Relaxed structures: P42/mnm MoO2(100) on P-421m BaSe3(100)

7 cells of MoO2(100) on 3 of BaSe3(100), with [012] along [010]; the film is strained by +2.2% and −2.5% in the plane and +0.5% along its normal. The learned potential PET-MAD placed the film on the substrate, for up to three pairs of terminations. DFT then relaxed up to 6 Å on each side of the interface, with the rest of the substrate held and the rest of the film rigid, and the same atoms of each slab alone.

The interface (21 Ba, 35 Mo, 70 O and 63 Se atoms), relaxed in r2SCAN+rVV10:
189
Lattice="0 7.3075 0 -12.6858 0 0 0 0 51.2" pbc="T T F"
Se -10.578 2.006 6.623
Se -6.35 2.006 6.623
Se -2.121 2.006 6.623
Se -11.907 3.45 7.922
Se -7.679 3.45 7.922
Se -3.45 3.45 7.922
Ba -12.663 0.088 8.325
Ba -8.434 0.088 8.325
Ba -4.206 0.088 8.325
Se -10.606 4.957 9.318
Se -6.377 4.957 9.318
Se -2.148 4.957 9.318
Se -10.513 1.46 10.404
Se -6.284 1.46 10.404
Se -2.055 1.46 10.404
Ba -12.669 3.712 11.719
Ba -8.441 3.712 11.719
Ba -4.212 3.712 11.719
Se -9.19 0.042 11.801
Se -4.962 0.042 11.801
Se -0.733 0.042 11.801
Se -10.513 5.91 13.145
Se -6.285 5.91 13.145
Se -2.056 5.91 13.145
Se -10.63 2.256 14.004
Se -6.401 2.256 14.004
Se -2.172 2.256 14.004
Ba -8.457 0 15.401
Ba -4.229 0 15.401
Ba 0 0 15.401
Se -11.961 3.654 15.401
Se -7.733 3.654 15.401
Se -3.504 3.654 15.401
Se -10.63 5.051 16.799
Se -6.401 5.051 16.799
Se -2.172 5.051 16.799
Se -10.513 1.397 17.657
Se -6.285 1.397 17.657
Se -2.056 1.397 17.657
Se -9.182 0 19.055
Se -4.953 0 19.055
Se -0.724 0 19.055
Ba -8.457 3.654 19.055
Ba -4.229 3.654 19.055
Ba 0 3.654 19.055
Se -10.513 5.91 20.452
Se -6.285 5.91 20.452
Se -2.056 5.91 20.452
Se -10.63 2.256 21.311
Se -6.401 2.256 21.311
Se -2.172 2.256 21.311
Ba -8.457 0 22.709
Ba -4.229 0 22.709
Ba 0 0 22.709
Se -11.961 3.654 22.709
Se -7.733 3.654 22.709
Se -3.504 3.654 22.709
Se -10.63 5.051 24.106
Se -6.401 5.051 24.106
Se -2.172 5.051 24.106
Se -10.513 1.397 24.965
Se -6.285 1.397 24.965
Se -2.056 1.397 24.965
Se -9.083 0.069 26.328
Ba -12.657 3.636 26.319
Ba -4.298 3.666 26.338
Se -0.779 7.175 26.268
Ba -8.475 3.66 26.408
Se -4.988 7.294 26.39
Se -2.12 5.827 27.746
Se -10.412 6.041 27.81
Se -6.337 6.01 27.903
Se -2.076 2.13 28.256
Se -6.502 2.357 28.713
Se -10.739 2.251 28.788
Ba -0.059 7.124 29.85
Ba -4.24 0.491 29.978
Se -2.414 3.502 30.125
Se -7.447 3.969 30.132
Se -10.883 4.182 30.156
Ba -8.627 0.276 30.585
Se -5.589 4.989 31.396
Se -1.644 1.81 31.697
O -11.142 0.362 32.132
O -4.629 1.74 32.344
O -9.155 2.403 32.282
Se -11.622 3.857 32.382
O -3.094 4.539 32.387
O -1.005 6.295 32.385
O -8.562 5.393 32.488
O -7.009 0.451 32.568
Mo -6.763 5.987 33.286
Mo -3.167 2.842 33.489
Mo -8.93 3.836 33.513
Mo -12.308 6.982 33.488
Mo -10.535 1.731 33.553
Mo -1.673 4.77 33.599
Mo -5.357 0.676 33.681
O -7.141 4.175 34.347
O -3.452 1.057 34.499
O -5.171 6.204 34.511
O -10.636 0.031 34.58
O -12.525 5.312 34.587
O -8.98 2.095 34.694
O -1.632 3.12 34.673
O -0.686 0.501 34.822
O -4.37 3.592 34.816
O -7.897 6.71 34.941
O -6.259 1.569 35.026
O -11.645 2.583 35.009
O -9.854 4.671 34.975
O -2.578 5.692 34.985
Mo -2.368 0.23 35.945
Mo -7.989 1.053 36.015
Mo -0.672 2.107 36.005
Mo -5.998 3.394 35.952
Mo -11.539 4.298 36.004
Mo -4.337 5.233 35.979
Mo -9.555 6.461 35.983
O -7.726 2.901 36.976
O -6.006 5.033 37.041
O -11.363 6.02 37.032
O -4.099 7.057 36.963
O -9.61 0.812 37.104
O -2.352 1.849 37.08
O -0.5 3.942 37.061
O -6.887 0.306 37.436
O -12.304 1.323 37.427
O -5.049 2.417 37.384
O -10.491 3.448 37.403
O -3.256 4.457 37.405
O -8.674 5.52 37.421
O -1.403 6.57 37.38
Mo -5.167 0.647 38.452
Mo -10.604 1.691 38.452
Mo -3.355 2.735 38.452
Mo -8.791 3.779 38.452
Mo -1.542 4.823 38.452
Mo -6.979 5.867 38.452
Mo -12.416 6.911 38.452
O -3.462 1.008 39.512
O -8.899 2.052 39.512
O -1.65 3.095 39.512
O -7.087 4.139 39.512
O -12.524 5.183 39.512
O -5.275 6.227 39.512
O -10.711 7.271 39.512
O -0.738 0.478 39.905
O -6.174 1.522 39.905
O -11.611 2.566 39.905
O -4.362 3.61 39.905
O -9.799 4.654 39.905
O -2.55 5.698 39.905
O -7.987 6.742 39.905
Mo -2.459 0.138 40.884
Mo -7.896 1.182 40.884
Mo -0.647 2.226 40.884
Mo -6.083 3.27 40.884
Mo -11.52 4.314 40.884
Mo -4.271 5.358 40.884
Mo -9.708 6.402 40.884
O -9.601 0.832 42.007
O -2.352 1.876 42.007
O -7.789 2.92 42.007
O -0.54 3.963 42.007
O -5.977 5.007 42.007
O -11.414 6.051 42.007
O -4.165 7.095 42.007
O -6.941 0.359 42.479
O -12.377 1.403 42.479
O -5.128 2.447 42.479
O -10.565 3.491 42.479
O -3.316 4.535 42.479
O -8.753 5.579 42.479
O -1.504 6.623 42.479
Mo -5.156 0.643 43.319
Mo -10.592 1.687 43.319
Mo -3.344 2.731 43.319
Mo -8.78 3.775 43.319
Mo -1.531 4.819 43.319
Mo -6.968 5.863 43.319
Mo -12.405 6.907 43.319
O -11.328 0.499 44.621
O -4.079 1.543 44.621
O -9.516 2.587 44.621
O -2.267 3.631 44.621
O -7.703 4.675 44.621
O -0.454 5.719 44.621
O -5.891 6.763 44.621

The strained slab of P42/mnm MoO2(100) alone (35 Mo and 70 O atoms), relaxed in r2SCAN+rVV10:
105
Lattice="0 7.3075 0 -12.6858 0 0 0 0 25.6" pbc="T T F"
O -4.302 1.678 6.61
O -7.899 4.841 6.605
O -11.726 0.855 6.746
O -9.908 2.819 6.719
O -2.579 3.982 6.701
O -0.873 6.04 6.744
O -6.704 0.155 7.124
Mo -7.054 5.779 7.934
Mo -5.075 0.703 7.966
Mo -3.236 2.662 7.959
Mo -8.687 3.641 7.986
Mo -12.338 6.837 7.979
Mo -10.554 1.649 8.086
Mo -1.506 4.773 8.081
O -12.316 4.977 8.698
O -5.191 6.1 8.674
O -10.487 7.072 8.687
O -3.226 0.86 8.786
O -8.703 1.841 8.792
O -1.465 2.903 8.777
O -6.887 3.952 8.777
O -4.22 3.499 9.282
O -9.656 4.509 9.295
O -0.553 0.315 9.358
O -6.007 1.468 9.413
O -11.545 2.506 9.408
O -2.52 5.644 9.374
O -7.926 6.572 9.409
Mo -2.28 0.171 10.414
Mo -7.776 1.071 10.416
Mo -0.648 2.034 10.428
Mo -5.921 3.274 10.399
Mo -11.336 4.348 10.403
Mo -4.303 5.186 10.38
Mo -9.685 6.232 10.402
O -0.45 3.883 11.335
O -4.085 7.023 11.322
O -9.533 0.768 11.366
O -2.334 1.853 11.426
O -7.718 2.855 11.361
O -5.968 4.998 11.414
O -11.398 6.034 11.414
O -6.82 0.258 11.835
O -12.278 1.295 11.847
O -5.018 2.362 11.85
O -10.441 3.407 11.818
O -3.228 4.429 11.803
O -8.668 5.467 11.848
O -1.39 6.531 11.843
Mo -5.108 0.593 12.86
Mo -10.545 1.637 12.86
Mo -3.296 2.68 12.86
Mo -8.732 3.724 12.86
Mo -1.483 4.768 12.86
Mo -6.92 5.812 12.86
Mo -12.357 6.856 12.86
O -3.403 0.953 13.92
O -8.84 1.997 13.92
O -1.591 3.041 13.92
O -7.028 4.085 13.92
O -12.465 5.129 13.92
O -5.216 6.173 13.92
O -10.652 7.217 13.92
O -0.678 0.423 14.313
O -6.115 1.467 14.313
O -11.552 2.511 14.313
O -4.303 3.555 14.313
O -9.74 4.599 14.313
O -2.491 5.643 14.313
O -7.928 6.687 14.313
Mo -2.4 0.084 15.292
Mo -7.837 1.127 15.292
Mo -0.588 2.171 15.292
Mo -6.024 3.215 15.292
Mo -11.461 4.259 15.292
Mo -4.212 5.303 15.292
Mo -9.649 6.347 15.292
O -9.542 0.777 16.414
O -2.293 1.821 16.414
O -7.73 2.865 16.414
O -0.481 3.909 16.414
O -5.918 4.953 16.414
O -11.354 5.997 16.414
O -4.106 7.041 16.414
O -6.882 0.305 16.887
O -12.318 1.349 16.887
O -5.069 2.393 16.887
O -10.506 3.437 16.887
O -3.257 4.481 16.887
O -8.694 5.524 16.887
O -1.445 6.568 16.887
Mo -5.097 0.589 17.726
Mo -10.533 1.633 17.726
Mo -3.284 2.677 17.726
Mo -8.721 3.721 17.726
Mo -1.472 4.765 17.726
Mo -6.909 5.809 17.726
Mo -12.346 6.853 17.726
O -11.269 0.445 19.029
O -4.02 1.489 19.029
O -9.457 2.533 19.029
O -2.207 3.576 19.029
O -7.644 4.62 19.029
O -0.395 5.664 19.029
O -5.832 6.708 19.029
